Relaxed structures from a DFT study of Ti on Ga's site at the antiphase boundary on (110) in GaP (F-43m); after sliding sideways from the ideal structure

They can include metastable forms, forms that only their symmetry keeps from distorting, and reference structures, such as a clean host or a free molecule. Many lattices were held, and may come from another functional. Learned potentials proposed many of the starting structures, and made any amorphous part.

A periodic cell with the fault and a point defect at one site (107 Ga, 108 P and 1 Ti atoms, charge +1), relaxed in r2SCAN:
216
Lattice="0 10.9329 0 -11.5961 0 0 0 0 34.8195" pbc="T T T"
Ga -9.664 2.94 0.941
Ga -5.798 2.936 0.944
Ga -1.932 2.94 0.941
P -7.73 4.302 0.935
P -3.866 4.302 0.935
P 0 4.305 0.938
Ga -9.66 8.406 0.947
Ga -5.798 8.404 0.943
Ga -1.936 8.406 0.947
P -7.73 9.77 0.934
P -3.866 9.77 0.934
P 0 9.769 0.952
Ga -7.724 0.199 2.849
Ga -3.871 0.199 2.849
Ga -7.724 5.671 2.846
Ga -3.871 5.671 2.846
Ga 0.001 0.223 2.854
P -9.656 1.569 2.897
P -5.798 1.57 2.896
P -1.939 1.569 2.897
Ga 0 5.671 2.854
P -9.661 7.034 2.895
P -5.798 7.04 2.896
P -1.935 7.034 2.895
Ga -5.797 2.949 4.824
Ga -9.65 2.982 4.795
Ga -1.945 2.982 4.796
P -7.718 4.325 4.78
P -3.877 4.325 4.78
P 0.001 4.317 4.784
Ga -9.612 8.379 4.845
Ga -5.797 8.41 4.833
Ga -1.982 8.379 4.845
P 0.001 9.722 4.793
P -7.722 9.783 4.782
P -3.872 9.783 4.782
Ti -11.593 0.254 6.652
Ga -7.68 0.051 6.809
Ga -3.913 0.051 6.809
P -5.797 1.518 6.76
P -9.566 1.568 6.782
P -2.026 1.566 6.781
Ga -7.719 5.542 6.803
Ga -3.875 5.542 6.803
Ga 0.001 5.547 6.799
P -9.654 6.952 6.764
P -5.797 6.971 6.761
P -1.94 6.952 6.764
Ga 0.001 9.454 8.607
P -9.655 2.609 8.717
P -5.797 2.582 8.695
P -1.939 2.609 8.716
Ga -7.709 4.026 8.667
Ga -3.884 4.026 8.666
Ga 0.001 4.027 8.658
P -5.797 8.045 8.692
P -9.656 8.051 8.675
P -1.939 8.051 8.675
Ga -7.722 9.464 8.669
Ga -3.872 9.465 8.669
Ga -9.659 1.136 10.629
Ga -5.797 1.136 10.623
Ga -1.936 1.136 10.629
Ga -9.663 6.611 10.621
Ga -5.797 6.612 10.628
Ga -1.932 6.611 10.621
P 0.001 10.715 10.622
P -7.729 5.255 10.672
P -3.866 5.254 10.672
P 0.001 5.255 10.666
P -7.729 10.711 10.666
P -3.865 10.711 10.666
P -9.664 2.526 12.549
P -5.798 2.526 12.546
P -1.931 2.526 12.548
P -9.663 7.996 12.543
P -1.932 7.996 12.543
Ga -7.73 3.89 12.595
Ga -3.865 3.89 12.595
Ga 0 3.893 12.593
P -5.798 7.995 12.552
Ga -7.73 9.359 12.597
Ga -3.866 9.359 12.596
Ga 0 9.358 12.572
Ga -9.664 1.158 14.499
Ga -5.798 1.159 14.498
Ga -1.932 1.158 14.498
P -7.732 5.261 14.508
P -3.864 5.261 14.508
P 0 5.26 14.507
Ga -9.665 6.625 14.496
Ga -5.798 6.624 14.499
Ga -1.931 6.625 14.496
P -7.731 10.728 14.509
P -3.865 10.728 14.509
P 0 10.727 14.492
P -9.665 2.525 16.432
P -5.798 2.527 16.432
P -1.932 2.525 16.432
Ga -7.732 3.892 16.437
Ga -3.865 3.892 16.437
Ga 0 3.892 16.437
P -9.664 7.992 16.429
P -5.798 7.992 16.432
P -1.933 7.992 16.429
Ga -7.731 9.358 16.437
Ga -3.866 9.358 16.437
Ga 0 9.358 16.426
P -0.001 10.725 18.348
Ga -9.664 1.157 18.376
Ga -5.799 1.158 18.376
Ga -1.933 1.157 18.376
P -7.732 5.26 18.355
P -3.865 5.26 18.355
P -0.001 5.26 18.355
Ga -9.664 6.625 18.375
Ga -5.799 6.624 18.377
Ga -1.933 6.625 18.375
P -7.731 10.726 18.355
P -3.866 10.727 18.355
P -9.665 2.524 20.316
P -5.799 2.525 20.316
P -1.933 2.525 20.316
Ga -7.732 3.89 20.278
Ga -3.866 3.89 20.278
Ga -0.001 3.89 20.278
P -9.664 7.992 20.315
P -5.799 7.991 20.316
P -1.933 7.992 20.315
Ga -7.731 9.356 20.278
Ga -3.866 9.356 20.279
Ga -0.001 9.357 20.275
P -7.732 5.248 22.197
P -3.866 5.248 22.197
P -0.001 5.248 22.197
P -7.732 10.715 22.197
P -3.866 10.715 22.197
P -0.001 10.714 22.195
Ga -9.665 1.139 22.252
Ga -5.799 1.14 22.252
Ga -1.933 1.139 22.252
Ga -9.665 6.606 22.251
Ga -5.799 6.606 22.252
Ga -1.933 6.606 22.251
P -9.665 2.593 24.169
P -5.799 2.593 24.169
P -1.934 2.593 24.169
Ga -7.732 4.009 24.207
Ga -3.866 4.009 24.207
Ga -0.001 4.009 24.207
P -9.665 8.06 24.169
P -5.799 8.059 24.169
P -1.934 8.06 24.169
Ga -7.732 9.476 24.207
Ga -3.867 9.476 24.207
Ga -0.001 9.476 24.207
Ga -7.732 0.089 26.051
Ga -3.867 0.089 26.051
Ga -0.001 0.088 26.053
P -9.665 1.505 26.092
P -5.8 1.506 26.092
P -1.934 1.505 26.092
Ga -7.732 5.555 26.051
Ga -3.867 5.555 26.051
Ga -0.001 5.555 26.051
P -9.665 6.972 26.093
P -5.8 6.972 26.092
P -1.934 6.972 26.092
Ga -9.665 2.959 28.007
Ga -5.8 2.959 28.007
Ga -1.934 2.958 28.007
Ga -9.665 8.425 28.008
Ga -5.8 8.425 28.007
Ga -1.934 8.425 28.008
P -7.733 4.317 28.064
P -3.867 4.317 28.064
P -0.002 4.317 28.064
P -7.732 9.783 28.064
P -3.867 9.783 28.064
P -0.002 9.783 28.067
P -9.665 1.574 29.946
P -5.799 1.574 29.946
P -1.934 1.573 29.946
P -9.665 7.041 29.947
P -5.799 7.04 29.946
P -1.934 7.041 29.947
Ga -7.732 0.209 29.981
Ga -3.867 0.209 29.981
Ga -0.001 0.209 29.986
Ga -7.732 5.675 29.981
Ga -3.866 5.675 29.981
Ga -0.001 5.676 29.982
Ga -9.665 2.942 31.883
Ga -5.799 2.943 31.883
Ga -1.933 2.942 31.883
P -7.732 4.306 31.908
P -3.865 4.306 31.908
P -0.001 4.306 31.908
Ga -9.664 8.408 31.885
Ga -5.799 8.408 31.883
Ga -1.934 8.408 31.885
P -7.731 9.772 31.907
P -3.866 9.772 31.907
P -0.001 9.772 31.915
Ga -7.73 0.207 33.824
Ga -3.867 0.207 33.824
Ga 0 0.21 33.833
P -9.663 1.573 33.831
P -5.798 1.573 33.829
P -1.933 1.573 33.831
Ga -7.732 5.674 33.825
Ga -3.865 5.674 33.825
Ga 0 5.673 33.826
P -9.665 7.041 33.833
P -5.798 7.039 33.83
P -1.932 7.041 33.833

A periodic cell with the fault and a point defect at one site (107 Ga, 108 P and 1 Ti atoms, charge +1), relaxed in r2SCAN:
216
Lattice="0 10.9329 0 -11.5961 0 0 0 0 34.8195" pbc="T T T"
Ga -5.792 2.94 0.942
Ga -1.937 2.94 0.942
Ga -9.663 2.96 0.912
P -7.725 4.308 0.929
P -3.865 4.309 0.933
P -0.004 4.308 0.929
Ga -9.663 8.414 0.941
Ga -5.795 8.408 0.942
Ga -1.934 8.408 0.942
P -7.729 9.777 0.93
P -3.865 9.774 0.933
P 0 9.777 0.93
Ga -11.595 5.698 2.824
Ga -7.732 5.698 2.824
Ga -3.865 5.673 2.85
Ga -7.709 0.194 2.856
Ga -3.866 0.196 2.856
Ga -0.023 0.194 2.856
P -9.664 1.581 2.89
P -5.793 1.574 2.896
P -1.939 1.574 2.896
P -5.795 7.046 2.898
P -1.936 7.046 2.898
P -9.663 7.054 2.898
Ga -5.772 2.934 4.839
Ga -1.961 2.934 4.839
P -7.72 4.323 4.769
P -3.867 4.327 4.784
P -0.014 4.323 4.77
Ga -9.664 8.425 4.839
Ga -5.799 8.42 4.838
Ga -1.934 8.42 4.838
P -7.733 9.785 4.789
P -3.866 9.781 4.787
P 0 9.785 4.789
Ti -9.665 2.936 4.871
Ga -7.708 0.072 6.805
Ga -3.867 0.08 6.802
Ga -0.027 0.072 6.805
P -9.666 1.493 6.845
P -5.795 1.507 6.768
P -1.94 1.507 6.768
Ga -3.867 5.547 6.809
Ga -11.594 5.554 6.826
Ga -7.737 5.554 6.826
P -9.666 6.975 6.757
P -5.799 6.969 6.757
P -1.936 6.969 6.757
P -9.666 2.596 8.74
P -5.798 2.59 8.693
P -1.939 2.59 8.693
Ga -7.726 4.006 8.672
Ga -3.868 4.012 8.658
Ga -0.01 4.006 8.672
P -9.666 8.056 8.684
P -5.801 8.052 8.683
P -1.935 8.052 8.683
Ga -7.734 9.468 8.669
Ga -3.868 9.475 8.652
Ga -0.003 9.468 8.669
Ga -5.798 1.139 10.62
Ga -1.94 1.139 10.62
Ga -9.666 6.608 10.62
Ga -5.799 6.61 10.62
Ga -1.938 6.61 10.62
Ga -9.667 1.134 10.654
P -3.869 5.25 10.663
P -7.732 5.252 10.669
P -0.005 5.252 10.669
P -7.732 10.714 10.666
P -3.869 10.709 10.661
P -0.005 10.714 10.666
P -5.8 2.525 12.545
P -1.937 2.525 12.545
P -9.667 7.992 12.546
P -5.8 7.992 12.547
P -1.938 7.992 12.548
P -9.667 2.529 12.563
Ga -7.731 3.891 12.596
Ga -3.869 3.892 12.591
Ga -0.006 3.891 12.596
Ga -7.733 9.354 12.594
Ga -3.869 9.358 12.593
Ga -0.005 9.354 12.594
Ga -9.667 1.155 14.506
Ga -5.801 1.157 14.496
Ga -1.936 1.157 14.496
P -7.733 5.26 14.509
P -3.869 5.258 14.508
P -0.004 5.259 14.509
Ga -9.667 6.622 14.497
Ga -5.801 6.623 14.497
Ga -1.937 6.623 14.497
P -7.733 10.725 14.507
P -3.869 10.726 14.507
P -0.004 10.725 14.507
P -9.666 2.524 16.436
P -5.801 2.523 16.431
P -1.935 2.523 16.431
Ga -7.733 3.89 16.437
Ga -3.868 3.889 16.435
Ga -0.003 3.889 16.437
P -9.666 7.99 16.431
P -5.8 7.99 16.431
P -1.936 7.99 16.432
Ga -7.733 9.355 16.435
Ga -3.868 9.356 16.435
Ga -0.003 9.355 16.435
Ga -9.665 1.155 18.378
Ga -5.8 1.155 18.374
Ga -1.934 1.155 18.375
P -7.732 5.258 18.355
P -3.867 5.258 18.354
P -0.002 5.258 18.355
Ga -9.665 6.622 18.375
Ga -5.799 6.622 18.375
Ga -1.934 6.622 18.375
P -7.732 10.724 18.354
P -3.867 10.725 18.354
P -0.002 10.724 18.354
P -9.664 2.523 20.317
P -5.799 2.523 20.315
P -1.933 2.523 20.315
Ga -7.732 3.888 20.277
Ga -3.866 3.888 20.277
Ga -0.001 3.888 20.277
P -9.664 7.99 20.315
P -5.799 7.99 20.315
P -1.934 7.99 20.315
Ga -7.731 9.354 20.277
Ga -3.866 9.355 20.277
Ga -0.001 9.354 20.277
Ga -5.798 1.138 22.25
Ga -1.933 1.138 22.25
P -7.731 5.247 22.196
P -3.865 5.247 22.195
P 0 5.247 22.196
Ga -9.663 6.605 22.25
Ga -5.798 6.605 22.25
Ga -1.933 6.605 22.25
P -7.731 10.714 22.195
P -3.865 10.714 22.195
P 0 10.714 22.195
Ga -9.663 1.138 22.251
P -9.662 2.593 24.167
P -5.797 2.593 24.166
P -1.932 2.593 24.166
Ga -11.595 4.009 24.205
Ga -7.73 4.009 24.205
Ga -3.864 4.009 24.205
P -9.662 8.059 24.166
P -5.797 8.059 24.166
P -1.932 8.059 24.166
Ga -7.729 9.476 24.205
Ga -3.864 9.476 24.205
Ga 0.001 9.475 24.205
Ga -7.729 0.09 26.048
Ga -3.864 0.09 26.048
Ga 0.001 0.09 26.048
Ga -11.595 5.557 26.048
Ga -7.729 5.556 26.048
Ga -3.864 5.556 26.048
P -9.662 1.506 26.09
P -5.797 1.507 26.09
P -1.931 1.506 26.09
P -9.662 6.973 26.09
P -5.797 6.973 26.09
P -1.931 6.973 26.09
Ga -9.662 2.961 28.002
Ga -5.796 2.961 28.003
Ga -1.932 2.961 28.003
Ga -9.662 8.428 28.003
Ga -5.797 8.428 28.003
Ga -1.931 8.428 28.003
P -11.595 4.319 28.061
P -7.729 4.319 28.061
P -3.864 4.32 28.061
P -11.595 9.786 28.061
P -7.729 9.786 28.062
P -3.864 9.786 28.061
P -9.662 1.577 29.942
P -5.796 1.578 29.943
P -1.931 1.578 29.943
P -9.662 7.044 29.943
P -5.797 7.044 29.943
P -1.931 7.044 29.942
Ga -7.729 0.212 29.977
Ga -3.864 0.212 29.977
Ga 0.001 0.212 29.977
Ga -11.595 5.68 29.976
Ga -7.729 5.68 29.976
Ga -3.864 5.68 29.977
Ga -9.662 2.949 31.874
Ga -5.795 2.946 31.879
Ga -1.933 2.946 31.879
P -7.729 4.309 31.903
P -3.864 4.311 31.904
P 0.001 4.31 31.903
Ga -9.662 8.412 31.88
Ga -5.796 8.412 31.879
Ga -1.932 8.412 31.879
P -11.594 9.776 31.904
P -7.73 9.776 31.904
P -3.864 9.776 31.904
Ga -7.726 0.212 33.819
Ga -3.864 0.209 33.821
Ga -0.003 0.212 33.819
P -9.662 1.574 33.82
P -5.795 1.578 33.827
P -1.934 1.578 33.827
Ga -7.729 5.68 33.817
Ga -3.864 5.678 33.822
Ga 0 5.68 33.816
P -9.662 7.045 33.829
P -5.797 7.045 33.827
P -1.932 7.045 33.827

A periodic cell with the fault and a point defect at one site (107 Ga, 108 P and 1 Ti atoms, charge +1), relaxed in r2SCAN:
216
Lattice="0 10.9329 0 -11.5961 0 0 0 0 34.8195" pbc="T T T"
Ga -5.799 2.931 0.944
Ga -9.662 2.956 0.923
Ga -1.936 2.957 0.922
P -7.724 4.306 0.936
P -3.873 4.306 0.936
P -0.001 4.311 0.938
P -7.726 9.772 0.933
P -3.872 9.772 0.933
P 0 9.762 0.944
Ga -9.637 8.385 0.956
Ga -5.799 8.396 0.95
Ga -1.96 8.385 0.957
Ga -7.703 0.18 2.864
Ga -3.896 0.181 2.863
Ti -0.001 0.227 2.891
P -9.631 1.596 2.909
P -5.799 1.579 2.904
P -1.968 1.597 2.908
Ga -7.724 5.665 2.861
Ga -3.874 5.665 2.861
Ga -0.001 5.669 2.865
P -9.66 7.028 2.903
P -5.799 7.039 2.903
P -1.938 7.028 2.903
P -7.722 4.323 4.792
P -3.876 4.323 4.792
P -0.001 4.323 4.792
Ga -9.626 8.39 4.846
Ga -5.799 8.412 4.847
Ga -1.971 8.39 4.846
P -0.001 9.739 4.798
P -7.725 9.782 4.796
P -3.872 9.783 4.796
Ga -5.799 2.949 4.853
Ga -9.657 2.981 4.874
Ga -1.941 2.981 4.874
Ga -7.727 0.085 6.814
Ga -3.87 0.084 6.814
Ga -0.001 0.102 6.818
P -9.659 1.506 6.766
P -5.799 1.505 6.767
P -1.939 1.506 6.766
Ga -7.725 5.55 6.814
Ga -3.873 5.55 6.814
Ga -0.001 5.551 6.813
P -9.662 6.964 6.77
P -5.799 6.972 6.768
P -1.936 6.964 6.77
P -9.664 2.592 8.691
P -5.799 2.592 8.691
P -1.933 2.592 8.691
Ga -7.731 4.008 8.66
Ga -3.866 4.008 8.66
Ga -0.001 4.009 8.659
P -9.66 8.058 8.687
P -5.799 8.058 8.691
P -1.937 8.058 8.687
Ga -7.728 9.477 8.659
Ga -3.869 9.476 8.659
Ga -0.001 9.46 8.658
Ga -9.661 1.141 10.616
Ga -5.798 1.141 10.617
Ga -1.935 1.14 10.616
Ga -9.664 6.606 10.618
Ga -5.798 6.607 10.617
Ga -1.932 6.606 10.618
P -7.731 5.249 10.662
P -3.865 5.249 10.662
P 0 5.248 10.662
P -7.73 10.715 10.663
P -3.866 10.714 10.663
P 0 10.717 10.653
P -9.664 2.525 12.543
P -5.798 2.526 12.544
P -1.932 2.525 12.544
P -9.663 7.992 12.543
P -5.798 7.991 12.544
P -1.933 7.993 12.543
Ga -7.731 3.89 12.589
Ga -3.865 3.89 12.589
Ga 0 3.89 12.589
Ga -7.73 9.357 12.589
Ga -3.866 9.357 12.59
Ga 0 9.356 12.583
Ga -9.663 1.157 14.492
Ga -5.798 1.158 14.493
Ga -1.932 1.157 14.492
P -7.731 5.26 14.504
P -3.864 5.26 14.504
P 0 5.26 14.504
Ga -9.663 6.624 14.493
Ga -5.797 6.624 14.493
Ga -1.932 6.624 14.493
P -7.73 10.727 14.505
P -3.865 10.727 14.505
P 0.001 10.726 14.5
P -9.663 2.525 16.428
P -5.797 2.526 16.428
P -1.932 2.525 16.428
Ga -7.73 3.892 16.431
Ga -3.864 3.892 16.431
Ga 0.001 3.892 16.431
P -9.663 7.992 16.428
P -5.797 7.992 16.428
P -1.932 7.992 16.428
Ga -7.73 9.358 16.432
Ga -3.865 9.358 16.432
Ga 0.001 9.358 16.429
P 0.001 10.727 18.35
Ga -9.663 1.158 18.371
Ga -5.797 1.159 18.371
Ga -1.932 1.158 18.371
P -7.73 5.261 18.351
P -3.864 5.261 18.351
P 0.001 5.261 18.352
Ga -9.663 6.625 18.371
Ga -5.797 6.624 18.371
Ga -1.932 6.625 18.371
P -7.73 10.727 18.352
P -3.865 10.727 18.352
P -9.663 2.526 20.313
P -5.797 2.527 20.313
P -1.932 2.526 20.313
Ga -7.73 3.891 20.273
Ga -3.864 3.891 20.273
Ga 0.001 3.891 20.273
P -9.663 7.993 20.313
P -5.797 7.993 20.313
P -1.932 7.993 20.313
Ga -7.73 9.358 20.273
Ga -3.865 9.358 20.273
Ga 0.001 9.358 20.273
Ga -9.663 1.141 22.247
Ga -5.797 1.141 22.247
Ga -1.932 1.141 22.247
P -7.73 5.25 22.193
P -3.864 5.25 22.194
P 0.001 5.25 22.194
Ga -9.663 6.608 22.247
Ga -5.797 6.607 22.247
Ga -1.932 6.608 22.247
P -7.73 10.716 22.193
P -3.865 10.716 22.194
P 0.001 10.716 22.194
P -9.663 2.595 24.166
P -5.797 2.595 24.165
P -1.932 2.595 24.166
Ga -7.73 4.011 24.202
Ga -3.865 4.011 24.202
Ga 0.001 4.011 24.203
P -9.663 8.061 24.166
P -5.798 8.061 24.165
P -1.932 8.061 24.166
Ga -7.73 9.477 24.202
Ga -3.865 9.477 24.202
Ga 0.001 9.477 24.203
Ga -7.73 0.091 26.045
Ga -3.865 0.091 26.046
Ga 0 0.09 26.048
Ga -7.73 5.557 26.046
Ga -3.865 5.557 26.046
Ga 0.001 5.557 26.046
P -9.663 1.507 26.089
P -5.798 1.508 26.089
P -1.932 1.507 26.089
P -9.663 6.974 26.09
P -5.798 6.973 26.089
P -1.932 6.974 26.09
Ga -9.663 2.961 28
Ga -5.798 2.961 28.001
Ga -1.932 2.961 28.001
Ga -9.663 8.427 28.003
Ga -5.798 8.427 28.001
Ga -1.933 8.427 28.003
P -7.731 4.319 28.061
P -3.865 4.319 28.061
P 0 4.319 28.061
P -7.73 9.786 28.06
P -3.865 9.785 28.06
P 0 9.785 28.064
P -9.663 1.576 29.942
P -5.798 1.577 29.943
P -1.933 1.576 29.942
P -9.664 7.043 29.944
P -5.798 7.042 29.942
P -1.932 7.043 29.945
Ga -7.73 0.211 29.976
Ga -3.866 0.211 29.976
Ga 0 0.214 29.979
Ga -7.731 5.678 29.976
Ga -3.865 5.678 29.976
Ga 0 5.677 29.977
Ga -9.663 2.946 31.876
Ga -5.798 2.943 31.88
Ga -1.933 2.946 31.875
P -7.731 4.309 31.904
P -3.866 4.308 31.904
P 0 4.309 31.906
Ga -9.661 8.41 31.881
Ga -5.798 8.407 31.879
Ga -1.936 8.41 31.881
P -7.73 9.773 31.903
P -3.867 9.773 31.903
P 0 9.772 31.91
Ga -7.727 0.204 33.82
Ga -3.87 0.204 33.82
Ga 0 0.225 33.812
P -9.659 1.575 33.825
P -5.798 1.573 33.827
P -1.938 1.575 33.825
Ga -7.728 5.672 33.823
Ga -3.869 5.672 33.823
Ga 0 5.676 33.825
P -9.663 7.041 33.829
P -5.799 7.041 33.829
P -1.934 7.041 33.829

A periodic cell with the fault and a point defect at one site (107 Ga, 108 P and 1 Ti atoms, charge +1), relaxed in r2SCAN:
216
Lattice="0 10.9329 0 -11.5961 0 0 0 0 34.8195" pbc="T T T"
P -7.715 4.315 0.94
P -3.865 4.311 0.942
P -0.016 4.316 0.94
P -7.729 9.765 0.942
P -3.865 9.768 0.942
P -0.002 9.766 0.942
Ti -9.663 2.926 0.958
Ga -5.771 2.911 0.959
Ga -1.96 2.911 0.959
Ga -9.663 8.403 0.959
Ga -5.794 8.398 0.959
Ga -1.936 8.398 0.959
Ga -7.703 0.186 2.87
Ga -3.865 0.194 2.871
Ga -0.028 0.186 2.87
P -9.663 1.563 2.938
P -5.792 1.573 2.914
P -1.939 1.573 2.914
Ga -7.731 5.688 2.9
Ga -3.865 5.665 2.877
Ga 0 5.688 2.901
P -9.663 7.048 2.91
P -5.793 7.04 2.908
P -1.937 7.04 2.908
P -7.725 4.316 4.802
P -3.865 4.316 4.798
P -0.006 4.316 4.802
P -7.73 9.784 4.799
P -3.865 9.781 4.794
P -0.001 9.784 4.799
Ga -9.663 2.976 4.891
Ga -5.793 2.954 4.859
Ga -1.938 2.954 4.86
Ga -9.663 8.426 4.857
Ga -5.796 8.421 4.855
Ga -1.935 8.421 4.856
Ga -7.726 0.088 6.816
Ga -3.865 0.085 6.813
Ga -0.005 0.088 6.816
P -9.664 1.5 6.777
P -5.797 1.505 6.77
P -1.935 1.505 6.77
Ga -7.73 5.558 6.819
Ga -3.865 5.555 6.815
Ga -0.001 5.558 6.819
P -9.664 6.974 6.768
P -5.798 6.973 6.769
P -1.933 6.973 6.769
P -9.664 2.595 8.695
P -5.797 2.594 8.692
P -1.934 2.594 8.692
Ga -7.73 4.009 8.662
Ga -3.866 4.011 8.66
Ga -0.001 4.009 8.662
P -9.664 8.06 8.692
P -5.798 8.06 8.693
P -1.933 8.06 8.693
Ga -7.731 9.475 8.661
Ga -3.866 9.477 8.66
Ga 0 9.475 8.661
Ga -9.664 1.14 10.619
Ga -5.798 1.142 10.617
Ga -1.933 1.142 10.617
Ga -9.664 6.608 10.617
Ga -5.798 6.608 10.617
Ga -1.933 6.608 10.617
P -7.731 5.25 10.665
P -3.866 5.25 10.664
P 0 5.25 10.665
P -7.731 10.717 10.663
P -3.866 10.717 10.664
P -0.001 10.717 10.663
P -9.664 2.527 12.546
P -5.798 2.527 12.545
P -1.933 2.527 12.545
P -9.664 7.994 12.544
P -5.799 7.994 12.545
P -1.933 7.994 12.545
Ga -7.731 3.892 12.589
Ga -3.866 3.892 12.589
Ga -0.001 3.892 12.589
Ga -7.731 9.358 12.589
Ga -3.866 9.358 12.589
Ga -0.001 9.358 12.589
Ga -9.664 1.159 14.492
Ga -5.799 1.159 14.492
Ga -1.934 1.159 14.492
P -7.732 5.262 14.505
P -3.866 5.262 14.505
P -0.001 5.262 14.505
Ga -9.665 6.626 14.491
Ga -5.799 6.626 14.492
Ga -1.934 6.626 14.492
P -7.732 10.728 14.505
P -3.866 10.728 14.505
P -0.001 10.728 14.505
P -9.665 2.527 16.429
P -5.799 2.527 16.429
P -1.934 2.527 16.429
Ga -7.732 3.893 16.43
Ga -3.867 3.893 16.43
Ga -0.001 3.893 16.43
P -9.665 7.993 16.428
P -5.799 7.993 16.428
P -1.934 7.993 16.428
Ga -7.732 9.359 16.43
Ga -3.867 9.359 16.43
Ga -0.001 9.359 16.43
Ga -9.665 1.159 18.369
Ga -5.799 1.159 18.369
Ga -1.934 1.159 18.369
P -7.732 5.262 18.351
P -3.866 5.262 18.351
P -0.001 5.262 18.351
Ga -9.664 6.626 18.369
Ga -5.799 6.625 18.369
Ga -1.934 6.626 18.369
P -7.732 10.728 18.351
P -3.867 10.728 18.351
P -0.001 10.728 18.351
P -9.664 2.527 20.312
P -5.799 2.527 20.312
P -1.934 2.527 20.312
Ga -7.732 3.892 20.271
Ga -3.866 3.892 20.271
Ga -0.001 3.892 20.271
P -9.664 7.994 20.312
P -5.799 7.994 20.312
P -1.934 7.994 20.312
Ga -7.732 9.358 20.271
Ga -3.866 9.358 20.271
Ga -0.001 9.358 20.271
Ga -9.664 1.141 22.243
Ga -5.799 1.141 22.243
Ga -1.934 1.141 22.243
P -7.732 5.251 22.192
P -3.866 5.251 22.192
P -0.001 5.251 22.192
Ga -9.664 6.608 22.243
Ga -5.799 6.608 22.243
Ga -1.933 6.608 22.243
P -7.731 10.717 22.192
P -3.866 10.717 22.192
P -0.001 10.717 22.192
P -9.664 2.595 24.163
P -5.798 2.595 24.163
P -1.933 2.595 24.163
Ga -7.731 4.011 24.198
Ga -3.866 4.011 24.199
Ga -0.001 4.011 24.198
P -9.664 8.062 24.164
P -5.799 8.062 24.164
P -1.933 8.062 24.164
Ga -7.731 9.477 24.199
Ga -3.866 9.478 24.199
Ga -0.001 9.477 24.199
Ga -7.73 0.09 26.042
Ga -3.866 0.091 26.042
Ga -0.001 0.09 26.042
Ga -7.731 5.557 26.041
Ga -3.866 5.557 26.042
Ga -0.001 5.558 26.041
P -9.664 1.506 26.085
P -5.798 1.507 26.087
P -1.933 1.508 26.087
P -9.664 6.974 26.087
P -5.798 6.974 26.087
P -1.933 6.974 26.087
Ga -9.664 2.963 27.992
Ga -5.797 2.96 27.997
Ga -1.934 2.96 27.997
Ga -9.664 8.427 27.997
Ga -5.798 8.427 27.997
Ga -1.934 8.427 27.997
P -7.73 4.319 28.056
P -3.866 4.32 28.058
P -0.001 4.319 28.056
P -7.731 9.785 28.058
P -3.866 9.785 28.058
P 0 9.785 28.058
P -9.664 1.572 29.933
P -5.796 1.575 29.94
P -1.935 1.575 29.939
P -9.664 7.043 29.941
P -5.798 7.043 29.94
P -1.934 7.043 29.94
Ga -7.727 0.21 29.973
Ga -3.866 0.206 29.975
Ga -0.004 0.21 29.973
Ga -7.73 5.679 29.968
Ga -3.866 5.675 29.974
Ga -0.001 5.679 29.968
Ga -9.664 2.96 31.846
Ga -5.793 2.938 31.876
Ga -1.938 2.938 31.876
P -7.725 4.307 31.898
P -3.865 4.306 31.902
P -0.006 4.307 31.898
Ga -9.664 8.409 31.878
Ga -5.795 8.404 31.879
Ga -1.936 8.404 31.879
P -7.729 9.772 31.9
P -3.866 9.771 31.905
P -0.001 9.771 31.9
Ga -7.701 0.183 33.829
Ga -3.865 0.194 33.83
Ga -0.029 0.183 33.829
P -9.663 1.562 33.806
P -5.792 1.574 33.827
P -1.939 1.574 33.827
Ga -7.731 5.69 33.799
Ga -3.865 5.665 33.823
Ga 0 5.69 33.799
P -9.663 7.048 33.832
P -5.793 7.041 33.833
P -1.938 7.041 33.833
